Trigonal PoSbBr from first principles

This crystal was built from PoBiBr (P3m1; itself a constructed crystal) by replacing Bi by Sb.

Method
r2SCAN+D3(BJ): meta-GGA DFT (VASP), gave the structure
HSE06+D3(BJ): hybrid DFT (VASP), relaxed for itself

Computing times, on virtual CPUs of a shared Intel Xeon server
Method | k-points | One run
r2SCAN+D3(BJ) (VASP) | 7×7×4 | 53 s on 1 CPU
TASK (VASP) | 7×7×4 | 39 s on 1 CPU
r2SCAN+rVV10 (VASP) | 7×7×4 | 2.2 min on 1 CPU
CAM-B3LYP (VASP) | 4×4×2 | 1.7 min on 1 CPU
HSE06+D3(BJ) (VASP) | 4×4×3 | 2 min on 2 CPUs
RPA@r2SCAN (VASP) | n/a | 57 min on 8 CPUs
One run is the wall time to compute the 3-atom cell from scratch, at fixed geometry with those k-points, plus any analysis of its bands, orbitals and charges, which differs between methods. Semilocal runs correct the energies, forces and stresses of HSE06+D3(BJ) (VASP) for a coarse k-mesh, and a single run's time leaves them out. The RPA's time for a cell covers about twenty starts of its program, on the primitive cell and several k-meshes, which count as one run.

Spin-orbit coupling is left out of the properties listed below, though the crystal holds Sb. The formation energy's elemental references include the Br2 molecule. Spin-orbit coupling splits the 6p bands of Po by 2 eV or more, so the gaps, masses and densities of states of a method without it are rough. HSE06+D3(BJ) (VASP): In tests on layered crystals, this functional made a layer's own lattice about 1% too small, and put the layers about 3% too close. The HSE06+D3(BJ) k-mesh is coarse, which can put its gap about 0.05 eV off.

Properties
Property | Method and value
Band gap (eV) | r2SCAN+D3(BJ) gives 0.44, HSE06+D3(BJ) gives 0.51
Formation energy (eV/atom) | r2SCAN+D3(BJ) gives −0.453, HSE06+D3(BJ) gives −0.426
Volume per atom (Å³) | r2SCAN+D3(BJ) gives 33.76, HSE06+D3(BJ) gives 31.60
Bulk modulus (GPa) | r2SCAN+D3(BJ) gives 28

In r2SCAN+D3(BJ) the gap is direct; the valence edge is mainly Po p and Br p. CAM-B3LYP typically makes a semiconductor's gap 2.5 eV too wide. The hybrid CAM-B3LYP in the program VASP disagrees on the band gap, giving 2.71 eV. TASK in the program VASP disagrees on the band gap, giving 0.92 eV.

Stability
At 0 K, rev-vdW-DF2 in the program VASP finds no imaginary vibration at the zone centre. The RPA's numerical error is about 5 meV per atom in a crystal with a clear gap and 15 in one without, or at times three times that, so it doesn't resolve smaller differences. In RPA@r2SCAN (VASP), at the r2SCAN+D3(BJ) geometry, this crystal's formation energy from the elements is −0.398 eV/atom.

Structure
data_PoSbBr
_symmetry_space_group_name_H-M 'P3m1'
_symmetry_Int_Tables_number 156
_cell_length_a 4.251
_cell_length_b 4.251
_cell_length_c 6.472
_cell_angle_alpha 90
_cell_angle_beta 90
_cell_angle_gamma 120
loop_
_atom_site_label
_atom_site_fract_x
_atom_site_fract_y
_atom_site_fract_z
Br1 0.6667 0.3333 0.7087
Sb1 0 0 0.0023
Po1 0.3333 0.6667 0.2762